Relaxed structures: Im-3m Li(111) on Fm-3m Ir(111)

1 cell of Li(111) on 3 of Ir(111), with [1-10] along [1-21]; the film is strained by −4.5% and −4.5% in the plane and +3.2% along its normal. The learned potential PET-MAD placed the film on the substrate, for up to three pairs of terminations. DFT then relaxed up to 6 Å on each side of the interface, with the rest of the substrate held and the rest of the film rigid, and the same atoms of each slab alone.

The interface (Ir18Li12), relaxed in r2SCAN+rVV10:
30
Lattice="0 4.694 0 -4.0651 -2.347 0 0 0 38.4" pbc="T T F"
Ir -4.061 0.781 7.599
Ir -1.351 0.781 7.599
Ir -2.706 3.128 7.599
Ir -4.062 -0.784 9.764
Ir -2.707 1.563 9.764
Ir -1.352 3.91 9.764
Ir -2.71 0 11.965
Ir 0 0 11.965
Ir -1.355 2.347 11.965
Ir -2.722 -1.558 14.183
Ir -1.367 0.787 14.183
Ir -0.012 3.135 14.182
Ir -2.71 1.566 16.399
Ir -0.008 1.567 16.397
Ir -1.355 3.907 16.4
Ir -2.717 -0.003 18.575
Ir 0 0.005 18.582
Ir -1.358 2.344 18.608
Li -4.003 -0.801 20.705
Li -1.354 -0.73 20.662
Li -2.752 1.504 20.675
Li -1.512 2.407 22.976
Li -0.159 0.059 23.544
Li -2.867 0.065 24.484
Li -1.511 2.425 25.775
Li -0.154 0.078 26.695
Li -2.863 0.079 27.818
Li -1.509 2.424 28.851
Li -0.153 0.079 29.588
Li -2.862 0.078 30.973

The strained slab of Im-3m Li(111) alone (Li12), relaxed in r2SCAN+rVV10:
12
Lattice="0 4.694 0 -4.0651 -2.347 0 0 0 25.6" pbc="T T F"
Li -1.582 2.452 7.024
Li -0.221 0.109 8.345
Li -2.932 0.103 9.078
Li -1.573 2.443 10.186
Li -0.207 0.098 11.293
Li -2.91 0.098 12.227
Li -1.546 2.441 13.34
Li -0.189 0.094 14.26
Li -2.898 0.094 15.383
Li -1.544 2.44 16.416
Li -0.188 0.095 17.153
Li -2.897 0.094 18.538
